Relaxed point defects in ZrNb5C6 (C2/m)

Each is one defect in a periodic cell, named by the atoms that it adds and removes. Nearby atoms may have rearranged, and its site needn't be the most stable one. Unless it was free, the lattice is the bulk crystal's, which may come from another functional.

One interstitial H atom (C24HNb20Zr4), relaxed in r2SCAN with the lattice free:
49
Lattice="4.6257 -4.7815 -5.2171 9.2558 0.0197 -10.4484 1.8404 9.568 10.453" pbc="T T T"
Nb 12.905 -3.175 -13.042
C 11.083 -3.156 -11.779
C 13.871 -1.606 -11.783
Nb 12.053 -1.579 -10.448
H 10.764 0.796 -9.452
C 10.199 -1.598 -9.133
C 12.92 0.016 -9.141
Nb 8.341 -1.585 -7.849
Nb 13.858 1.594 -7.834
Nb 11.136 -0.099 -7.72
C 6.468 -1.6 -6.568
C 12.017 1.618 -6.561
C 14.776 3.179 -6.562
C 9.28 0.018 -6.543
Nb 10.2 1.592 -5.251
Zr 7.414 0.014 -5.236
Nb 12.944 3.187 -5.207
Zr 10.187 4.793 -5.232
C 5.533 -0.005 -3.928
C 8.342 1.628 -3.904
C 11.109 3.181 -3.898
C 13.843 4.797 -3.92
Nb 3.698 0.005 -2.63
Nb 6.428 1.585 -2.603
Nb 9.275 3.178 -2.623
Nb 12.042 4.772 -2.608
C 1.879 0.005 -1.32
C 4.641 1.609 -1.348
C 7.405 3.163 -1.322
C 10.194 4.802 -1.328
Nb 2.883 1.658 -0.154
Nb 5.558 3.204 0.006
Zr 8.337 4.79 0.016
Nb 11.12 6.387 -0.025
C 0.895 1.664 1.328
C 3.708 3.163 1.315
C 6.445 4.784 1.312
C 9.266 6.41 1.316
Nb 1.844 3.216 2.622
Nb 4.616 4.788 2.592
Nb 7.389 6.38 2.605
C 2.806 4.778 3.905
C 5.536 6.396 3.886
Zr 6.42 4.76 5.186
Nb 3.676 6.392 5.175
Nb 6.441 8.005 5.198
C 4.641 7.945 6.545
C 1.857 6.394 6.552
Nb 2.785 7.972 7.814

One interstitial Ni atom (C36Nb30NiZr6), relaxed in r2SCAN with the lattice free:
73
Lattice="6.4849 4.8217 5.2515 6.4831 -4.8235 5.2553 3.7273 0.0049 -10.4859" pbc="T T T"
Nb 5.726 -0.282 -7.962
C 6.524 -1.656 -6.573
C 3.761 -0.028 -6.566
C 6.509 1.641 -6.601
Zr 7.443 -0.005 -5.232
Nb 10.233 1.601 -5.202
Nb 7.498 3.201 -5.225
Nb 4.652 1.602 -4.874
C 11.165 -3.173 -3.903
C 8.323 -1.622 -3.921
C 5.551 -0.024 -3.882
C 11.129 0.012 -3.947
C 8.355 1.62 -3.91
C 11.155 3.16 -3.939
Nb 8.943 -3.217 -2.714
Nb 12.236 -1.366 -2.728
Nb 6.421 -1.578 -2.632
Nb 3.707 -0.015 -2.571
Nb 9.284 0.037 -2.599
Nb 6.534 1.598 -2.561
Nb 12.038 1.596 -2.599
Nb 9.291 3.181 -2.602
Ni 11.116 -3.222 -1.927
C 7.368 -3.206 -1.32
C 4.628 -1.645 -1.327
C 10.152 -1.637 -1.325
C 1.879 -0.012 -1.301
C 7.459 -0.019 -1.3
C 13.035 0.007 -1.308
C 4.643 1.621 -1.306
C 10.196 1.609 -1.319
C 7.429 3.191 -1.315
Nb 5.617 -3.22 0.005
Nb 8.346 -1.566 0.036
Zr 5.569 0.001 0.017
Zr 11.127 -0.012 0.008
Nb 8.358 1.614 -0.003
Nb 13.848 1.606 -0.043
Nb 5.546 3.201 0.013
Nb 11.102 3.169 -0.018
Zr 8.355 4.802 0.018
C 6.511 -1.63 1.34
C 3.718 -0.021 1.305
C 9.25 -0.006 1.327
C 14.788 -0.018 1.323
C 9.263 -3.209 1.384
C 12.073 -1.627 1.392
C 6.522 1.627 1.352
C 12.046 1.611 1.356
C 9.287 3.184 1.352
Nb 7.451 -3.221 2.618
Nb 4.688 -1.642 2.615
Nb 12.937 -0.083 2.635
Nb 7.417 -0.031 2.635
Nb 4.655 1.587 2.639
Nb 10.197 1.578 2.606
Nb 7.409 3.228 2.645
Nb 10.169 -1.607 2.697
C 5.564 -3.197 3.932
C 8.325 -1.627 3.94
C 5.58 0.004 3.921
C 11.161 0.004 3.944
C 8.331 1.626 3.9
C 5.552 3.186 3.91
Zr 6.482 -4.821 5.248
Nb 9.253 -3.228 5.221
Nb 6.496 -1.622 5.199
Zr 9.295 0.028 5.222
Nb 9.304 3.188 5.233
C 10.247 -1.608 6.569
C 12.965 -0.005 6.575
C 10.228 1.624 6.57
Nb 11.16 0.061 7.878

One interstitial He atom (C36HeNb30Zr6), relaxed in r2SCAN with the lattice free:
73
Lattice="6.4663 4.7983 5.2486 6.473 -4.8024 5.244 3.6995 -0.0076 -10.4475" pbc="T T T"
Nb 5.533 -0.008 -7.839
C 6.444 -1.617 -6.542
C 3.717 0.005 -6.535
C 6.454 1.624 -6.543
Nb 10.015 -1.607 -5.26
Zr 10.162 -4.804 -5.204
Nb 4.613 -1.595 -5.229
Zr 7.37 0.021 -5.219
Nb 10.164 1.619 -5.199
C 11.092 -3.192 -3.856
C 8.319 -1.611 -3.883
C 5.511 -0.002 -3.904
C 11.016 0.067 -3.865
C 8.32 1.625 -3.871
C 11.091 3.182 -3.867
Nb 9.244 -3.214 -2.588
Nb 6.492 -1.591 -2.61
Nb 3.703 -0.016 -2.608
Nb 9.24 0.041 -2.589
Nb 6.448 1.599 -2.586
Nb 11.998 1.605 -2.586
Nb 9.226 3.213 -2.593
Nb 12.02 -1.603 -2.439
C 7.379 -3.179 -1.323
C 4.61 -1.623 -1.336
C 10.152 -1.614 -1.31
C 1.861 0.006 -1.319
C 7.41 0.009 -1.302
C 12.953 0.004 -1.28
C 4.605 1.621 -1.32
C 10.144 1.63 -1.302
C 7.38 3.185 -1.313
Zr 8.316 -4.796 0.012
Nb 5.545 -3.189 0.002
Nb 11.083 -3.196 0.044
Nb 8.326 -1.587 -0.009
Zr 5.546 -0.014 0.005
Zr 11.081 0.006 0.037
Nb 2.816 1.454 -0.049
Nb 8.306 1.593 0.021
Nb 13.833 1.581 0.019
Nb 13.857 -1.594 0.06
C 9.248 -3.184 1.348
C 6.475 -1.62 1.338
C 3.673 0.011 1.315
C 9.21 0.007 1.335
C 6.477 1.626 1.343
C 9.249 3.18 1.348
C 12.021 -1.618 1.369
C 14.761 0.009 1.355
C 12.018 1.628 1.364
Nb 7.391 -3.192 2.591
Nb 4.584 -1.574 2.609
Nb 10.154 -1.591 2.614
Nb 7.383 -0.001 2.606
Nb 12.929 0.002 2.644
Nb 4.652 1.608 2.635
Nb 10.164 1.597 2.637
Nb 7.411 3.233 2.647
C 8.291 -1.618 3.793
C 5.527 -3.17 3.903
C 5.56 0.008 3.93
C 11.108 -0.001 3.945
C 8.303 1.617 3.914
C 5.527 3.19 3.915
Zr 9.256 0.049 5.237
Nb 12.019 -1.593 5.276
Nb 9.23 3.194 5.256
He 8.414 -1.503 5.816
C 10.275 -1.614 6.632
C 12.908 -0.001 6.565
C 10.167 1.619 6.579
Nb 11.11 0.019 7.887

One interstitial F atom (C36FNb30Zr6), relaxed in r2SCAN with the lattice free:
73
Lattice="6.4399 4.8014 5.2243 6.4519 -4.8426 5.2474 3.751 0.0205 -10.5071" pbc="T T T"
Nb 5.57 -0.14 -7.619
C 6.462 1.655 -6.593
C 6.486 -1.639 -6.529
C 3.717 0.049 -6.543
Nb 7.446 -3.188 -5.269
Zr 7.394 0.051 -5.209
Nb 10.185 1.66 -5.242
Nb 7.419 3.231 -5.199
F 10.764 -2.913 -3.866
C 8.326 -1.608 -3.91
C 5.524 0.02 -3.916
C 11.064 -0.023 -3.93
C 8.333 1.659 -3.904
C 11.039 3.079 -3.847
Nb 6.439 -1.576 -2.604
Nb 3.679 0.035 -2.647
Nb 9.255 -0.033 -2.637
Nb 6.429 1.636 -2.614
Nb 11.937 1.616 -2.62
Nb 9.238 3.258 -2.63
Nb 9.019 -3.191 -2.482
Nb 12.156 -1.463 -2.522
C 1.883 0.054 -1.482
C 4.649 1.665 -1.374
C 7.342 -3.185 -1.294
C 4.591 -1.623 -1.33
C 10.144 -1.623 -1.348
C 7.398 0.026 -1.319
C 12.969 -0.008 -1.326
C 10.123 1.622 -1.32
C 7.365 3.199 -1.337
Nb 11.092 -3.192 -0.076
Zr 8.302 -4.817 0.022
Nb 5.583 -3.2 -0.033
Nb 8.28 -1.582 0.05
Zr 0.113 -0.02 0.039
Zr 5.54 0.02 -0.005
Zr 11.071 0.005 0.014
Nb 8.318 1.605 -0.038
Nb 11.054 3.186 0.07
C 2.242 0.142 0.864
C 9.24 -3.168 1.326
C 6.433 -1.602 1.332
C 12.022 -1.612 1.324
C 3.576 0.039 1.305
C 9.189 0.017 1.3
C 14.785 0.016 1.317
C 12 1.626 1.329
C 6.447 1.66 1.325
C 9.221 3.197 1.319
Nb 7.333 -3.196 2.648
Nb 4.607 -1.627 2.608
Nb 10.167 -1.571 2.555
Nb 7.379 0.022 2.607
Nb 12.891 0.004 2.608
Nb 10.118 1.595 2.612
Nb 7.393 3.243 2.603
Nb 4.615 1.639 2.696
C 8.261 -1.591 3.902
C 5.508 0.048 3.915
C 11.085 0.005 3.916
C 8.273 1.612 3.88
C 5.543 3.233 3.946
C 5.532 -3.196 3.956
Nb 9.375 -3.062 5.008
Nb 6.319 -1.427 5.099
Nb 9.23 3.073 5.181
Nb 11.985 -1.587 5.265
Zr 9.181 -0.01 5.257
C 10.12 -1.625 6.576
C 12.863 -0.005 6.563
C 10.136 1.607 6.578
Nb 11.064 0.015 7.851

One interstitial B atom (BC36Nb30Zr6), relaxed in r2SCAN with the lattice free:
73
Lattice="0.0019 9.5826 0.0049 6.5212 -4.7873 5.2446 3.7075 -0.0046 -10.4217" pbc="T T T"
C 4.698 1.587 -9.105
C 4.652 4.776 -9.119
C 4.662 7.943 -9.092
Nb 5.608 -0.054 -7.798
Nb 2.956 1.481 -7.844
Nb 5.595 3.194 -7.802
Nb 2.911 4.908 -7.835
Nb 5.613 6.38 -7.812
C 6.508 -1.635 -6.512
C 3.75 -0.02 -6.526
C 6.521 1.6 -6.519
C 3.794 3.15 -6.527
C 6.553 4.768 -6.502
C 3.72 6.397 -6.537
Nb 4.572 7.96 -5.299
Zr 7.442 -0.025 -5.171
Nb 4.699 1.591 -5.172
Nb 7.465 3.174 -5.177
Zr 4.665 4.77 -5.198
Nb 7.45 6.358 -5.204
Nb 1.935 3.182 -5.032
C 5.485 0.015 -3.931
C 2.792 1.6 -3.865
C 8.402 1.604 -3.869
C 5.6 3.163 -3.864
C 2.761 4.789 -3.881
C 8.365 4.781 -3.877
C 5.519 6.363 -3.912
C 2.755 7.955 -3.904
C 8.302 -1.64 -3.673
Nb 6.047 -1.603 -2.734
Nb 3.638 0.067 -2.606
Nb 6.545 1.608 -2.582
Nb 3.735 3.185 -2.572
Nb 9.266 3.186 -2.571
Nb 6.517 4.738 -2.591
Nb 3.617 6.332 -2.612
B 8.015 -1.622 -2.054
C 7.456 -3.019 -1.387
C 7.484 -0.203 -1.393
C 4.533 -1.625 -1.302
C 1.87 -0.025 -1.306
C 4.641 1.603 -1.309
C 1.853 3.161 -1.302
C 7.432 3.175 -1.3
C 4.681 4.79 -1.29
C 1.826 6.403 -1.321
Nb 2.836 -1.607 0.016
Zr 5.598 -0.021 0.008
Nb 2.767 1.581 0.021
Nb 8.361 1.61 0.015
Nb 0.019 3.185 -0.033
Nb 5.601 3.176 -0.014
Zr 2.799 4.774 0.014
Zr 8.366 4.795 0.011
Nb 0.02 6.363 0.011
Zr 0.018 9.556 0.002
Nb 5.588 6.365 0.069
C 3.714 -0.014 1.319
C 6.528 1.599 1.341
C 3.762 3.157 1.343
C 6.493 4.787 1.322
C 3.747 6.397 1.342
C 6.531 -1.624 1.355
Nb 4.679 -1.599 2.63
Nb 7.432 -0.034 2.647
Nb 4.673 1.555 2.625
Nb 7.419 3.208 2.621
Nb 4.673 4.822 2.63
Nb 7.417 -3.197 2.662
C 5.574 -3.187 3.937
C 5.58 3.161 3.903
C 5.611 -0.011 3.951

One interstitial O atom (C36Nb30OZr6), relaxed in r2SCAN with the lattice free:
73
Lattice="0.0366 9.6269 0.0105 6.4517 -4.7832 5.2215 3.7483 0.0027 -10.4686" pbc="T T T"
Nb 3.784 6.412 -10.413
C 4.659 4.818 -9.188
C 4.684 7.972 -9.198
C 4.706 1.624 -9.124
Nb 5.512 -0.207 -8.039
Nb 5.629 3.359 -7.935
Nb 5.632 6.398 -7.864
Nb 2.864 1.575 -7.846
C 6.484 -1.631 -6.604
C 3.678 -0.048 -6.575
C 6.813 1.924 -6.649
C 3.761 3.171 -6.563
C 6.565 4.87 -6.569
C 3.737 6.436 -6.583
O 5.884 0.981 -6.373
Zr 7.463 0.049 -5.265
Nb 7.562 3.338 -5.28
Zr 4.675 4.803 -5.255
Nb 4.657 8.03 -5.292
Nb 7.392 -3.167 -5.226
Nb 4.459 1.644 -5.019
C 8.359 -1.575 -3.939
C 5.52 0.002 -3.904
C 2.732 1.624 -3.883
C 8.367 1.649 -3.932
C 5.589 3.195 -3.925
C 2.781 4.831 -3.933
C 8.363 4.889 -3.909
C 5.607 6.456 -3.914
C 2.832 7.997 -3.913
Nb 0.981 1.619 -2.653
Nb 6.517 1.618 -2.676
Nb 3.765 6.427 -2.661
Nb 6.473 -1.558 -2.629
Nb 3.701 0.008 -2.607
Nb 9.279 0.016 -2.634
Nb 3.665 3.234 -2.597
Nb 9.219 3.23 -2.627
Nb 6.5 4.809 -2.646
C 7.383 -3.154 -1.361
C 4.621 -1.606 -1.362
C 7.411 3.215 -1.36
C 1.87 6.45 -1.368
C 1.872 0.006 -1.337
C 7.441 0.018 -1.347
C 4.625 1.65 -1.346
C 1.839 3.205 -1.337
C 4.682 4.839 -1.343
Nb 5.566 3.225 -0.062
Nb 2.826 8.012 -0.082
Nb 5.542 -3.177 -0.015
Nb 8.318 -1.557 -0.03
Zr 5.55 0.026 -0.023
Nb 2.746 1.594 0.033
Nb 8.333 1.617 -0.021
Zr 2.801 4.83 -0.043
Zr 8.321 4.83 -0.014
C 6.47 -1.591 1.304
C 3.662 0.026 1.3
C 6.544 1.651 1.271
C 3.748 3.23 1.283
C 6.462 4.85 1.288
C 3.74 6.462 1.289
Nb 4.574 -1.56 2.588
Nb 7.397 0.037 2.582
Nb 4.747 1.7 2.561
Nb 7.385 3.258 2.599
Nb 4.644 4.899 2.58
C 5.508 -3.134 3.878
C 5.576 0.023 3.878
C 5.58 3.247 3.866
Nb 6.462 -1.58 5.164
Zr 6.467 4.862 5.177

One interstitial N atom (C36NNb30Zr6), relaxed in r2SCAN with the lattice free:
73
Lattice="0.0401 9.6131 0.0278 6.4663 -4.7645 5.2149 3.7421 -0.0147 -10.4533" pbc="T T T"
Nb 3.762 6.404 -10.415
C 4.67 7.921 -9.168
C 4.666 1.611 -9.148
C 4.668 4.755 -9.123
Nb 5.518 -0.219 -7.985
Nb 5.621 3.171 -7.814
Nb 5.621 6.357 -7.848
C 6.475 -1.633 -6.587
C 3.677 -0.057 -6.565
N 5.806 1.259 -6.593
C 6.959 1.92 -6.58
C 3.702 3.187 -6.55
C 3.74 6.41 -6.564
C 6.569 4.841 -6.538
Zr 7.406 0.079 -5.298
Nb 4.659 8.015 -5.254
Nb 7.4 -3.145 -5.24
Nb 7.554 3.354 -5.165
Zr 4.681 4.796 -5.236
Nb 4.503 1.631 -5.043
C 8.351 -1.561 -3.939
C 5.531 0.011 -3.92
C 2.735 1.61 -3.873
C 8.38 1.635 -3.909
C 5.609 3.193 -3.91
C 2.787 4.813 -3.918
C 8.382 4.89 -3.882
C 5.608 6.447 -3.892
C 2.84 7.983 -3.893
Nb 6.529 1.615 -2.66
Nb 9.279 -3.205 -2.64
Nb 6.477 -1.56 -2.631
Nb 3.702 0.009 -2.597
Nb 9.274 0.02 -2.641
Nb 0.958 1.609 -2.643
Nb 3.682 3.227 -2.598
Nb 9.261 3.217 -2.599
Nb 6.511 4.817 -2.622
Nb 3.77 6.405 -2.621
C 7.386 -3.146 -1.352
C 4.623 -1.605 -1.357
C 1.877 0.003 -1.329
C 7.449 0.022 -1.34
C 4.627 1.643 -1.336
C 1.846 3.184 -1.322
C 7.427 3.211 -1.343
C 4.684 4.824 -1.317
C 1.884 6.427 -1.343
Nb 5.574 3.229 -0.051
Nb 8.335 -1.555 -0.035
Zr 5.565 0.019 -0.018
Nb 8.343 1.616 0.006
Zr 2.79 4.804 -0.005
Zr 8.341 4.836 0.001
Nb 5.575 6.439 0.011
Nb 2.822 7.994 -0.047
Nb 2.759 1.593 0.059
C 6.483 -1.595 1.308
C 3.673 0.036 1.315
C 6.573 1.653 1.266
C 3.756 3.21 1.306
C 6.478 4.842 1.308
C 3.745 6.433 1.318
Nb 4.832 1.669 2.546
Nb 4.58 -1.556 2.586
Nb 7.427 0.031 2.595
Nb 7.439 3.245 2.601
Nb 4.658 4.859 2.61
C 5.519 -3.131 3.874
C 5.591 0.027 3.883
C 5.608 3.251 3.877
Zr 6.46 -4.752 5.173
Nb 6.457 -1.542 5.162

One interstitial Cl atom (C36ClNb30Zr6), relaxed in r2SCAN with the lattice free:
73
Lattice="0.0008 9.5853 0.0069 6.5735 -4.7884 5.3197 3.696 -0.0072 -10.5228" pbc="T T T"
Zr 3.76 9.46 -10.353
Nb 3.801 3.369 -10.272
C 4.624 1.616 -9.111
C 4.62 4.822 -9.096
C 4.646 7.945 -9.093
Nb 2.799 1.587 -7.851
Nb 5.575 6.368 -7.854
Nb 5.548 0.03 -7.793
Nb 5.544 3.168 -7.767
Nb 2.745 4.794 -7.789
C 6.504 -1.624 -6.507
C 3.73 -0.008 -6.513
C 6.504 1.613 -6.514
C 3.693 3.168 -6.522
C 6.568 4.8 -6.481
C 3.674 6.408 -6.528
Nb 1.859 3.136 -5.259
Nb 4.637 -1.59 -5.238
Zr 7.475 -0.009 -5.175
Zr 1.842 0.052 -5.211
Nb 4.632 1.582 -5.159
Nb 7.47 3.196 -5.188
Zr 4.633 4.769 -5.203
Nb 1.832 6.385 -5.164
Nb 10.201 1.616 -5.127
Nb 7.282 6.368 -4.969
C 5.592 0.002 -3.861
C 2.757 4.772 -3.89
C 5.554 6.395 -3.855
C 2.797 7.974 -3.879
C 8.431 -1.627 -3.832
C 2.989 1.597 -3.832
C 8.406 1.612 -3.801
C 5.636 3.155 -3.839
C 8.377 4.787 -3.835
Nb 3.761 6.388 -2.678
Nb 3.824 -0.076 -2.567
Nb 6.593 1.585 -2.564
Nb 0.905 4.837 -2.561
Nb 6.56 -1.62 -2.536
Nb 3.843 3.227 -2.541
Nb 9.299 3.2 -2.479
Nb 6.552 4.809 -2.524
Nb 1.466 1.58 -2.434
C 7.454 -3.183 -1.333
C 4.611 -1.613 -1.307
C 4.642 4.776 -1.28
C 1.814 6.409 -1.3
C 1.939 -0.038 -1.223
C 7.518 -0.015 -1.208
C 4.722 1.621 -1.235
C 1.89 3.202 -1.218
C 7.474 3.187 -1.216
Nb 5.298 6.386 -0.102
Zr 2.771 4.805 0.041
Nb 2.725 7.951 -0.02
Zr 5.643 0 0.066
Nb 5.667 3.148 0.065
Nb 2.852 1.614 0.239
C 6.868 -3.175 1.229
C 3.693 0.026 1.367
C 6.57 1.603 1.42
C 3.735 3.157 1.397
C 3.721 6.411 1.418
C 6.499 -1.796 1.462
C 6.486 5.014 1.497
Nb 4.457 -1.391 2.589
Nb 4.545 4.548 2.632
Nb 4.74 1.603 2.729
Nb 7.455 3.173 2.735
Cl 5.664 -3.145 3.933
C 5.647 -0.048 4.032
C 5.614 3.191 4.031
